Relaxed point defects in LaCr4C4 (I4/m)

Each is one defect in a periodic cell, named by the atoms that it adds and removes. Nearby atoms may have rearranged, and its site needn't be the most stable one. Unless it was free, the lattice is the bulk crystal's, which may come from another functional.

One C vacancy (C39Cr40La10, net moment 1.9 μB), relaxed in r2SCAN:
89
Lattice="3.9285 4.0018 8.3028 0 0 -16.6056 -7.8228 7.9695 0" pbc="T T T"
Cr -1.076 2.512 -14.897
La -3.896 3.982 -14.946
C -5.798 7.117 -14.948
C -1.891 3.168 -13.263
C -3.134 6.01 -13.285
Cr -4.979 6.497 -13.286
La -7.815 7.963 -13.288
C 0.771 1.997 -11.611
Cr -1.063 2.526 -11.616
La -3.908 3.988 -11.625
Cr -2.543 6.916 -11.626
C -5.788 7.149 -11.626
Cr -5.259 9.034 -11.614
Cr 1.372 2.921 -9.966
C -1.873 3.183 -9.958
Cr -1.347 5.067 -9.958
C -3.133 6.018 -9.964
Cr -4.975 6.528 -9.965
C -4.665 9.937 -9.952
C 0.783 2.021 -8.303
Cr -1.057 2.539 -8.303
La -3.902 4 -8.303
Cr 1.111 5.454 -8.303
C -0.744 5.964 -8.303
Cr -2.543 6.924 -8.303
C -5.822 7.154 -8.303
C -1.999 8.8 -8.303
Cr -5.269 9.031 -8.303
C -4.665 9.937 -6.653
Cr 1.372 2.921 -6.639
C -1.873 3.183 -6.647
C 1.897 4.81 -6.624
Cr -1.347 5.067 -6.648
C -3.133 6.018 -6.641
Cr -4.975 6.528 -6.64
Cr -2.825 9.419 -6.648
C 0.771 1.997 -4.994
Cr -1.063 2.526 -4.99
La -3.908 3.988 -4.98
Cr 1.077 5.448 -4.969
C -0.762 5.965 -4.98
Cr -2.543 6.916 -4.979
C -5.788 7.149 -4.98
C -2.01 8.796 -4.985
Cr -5.259 9.034 -4.991
Cr 1.362 2.925 -3.328
C -1.891 3.168 -3.343
C 1.885 4.82 -3.307
Cr -1.348 5.055 -3.321
C -3.134 6.01 -3.321
Cr -4.979 6.497 -3.32
La -7.815 7.963 -3.317
Cr -2.83 9.442 -3.321
C -4.67 9.951 -3.337
C 0.777 2.042 -1.673
Cr -1.076 2.512 -1.708
La -3.896 3.982 -1.659
La 3.903 3.998 -1.66
Cr 1.08 5.485 -1.658
C -0.761 5.977 -1.659
Cr -2.544 6.918 -1.661
C -5.798 7.117 -1.657
C -2.001 8.799 -1.683
Cr -5.236 9.007 -1.658
Cr 0.99 3.13 0
C -1.751 3.173 0
C 1.92 4.85 0
Cr -1.332 5.076 0
C -3.118 5.997 0
Cr -4.962 6.519 0
La -7.796 7.984 0
Cr -2.767 9.385 0
C 0.777 2.042 1.673
La 3.903 3.998 1.66
Cr 1.08 5.485 1.658
C -0.761 5.977 1.659
Cr -2.544 6.918 1.661
C -2.001 8.799 1.683
Cr -5.236 9.007 1.658
Cr 1.362 2.925 3.328
C 1.885 4.82 3.307
Cr -1.348 5.055 3.321
Cr -2.83 9.442 3.321
C -4.67 9.951 3.337
Cr 1.077 5.448 4.969
C -0.762 5.965 4.98
C -2.01 8.796 4.985
C 1.897 4.81 6.624
Cr -2.825 9.419 6.648
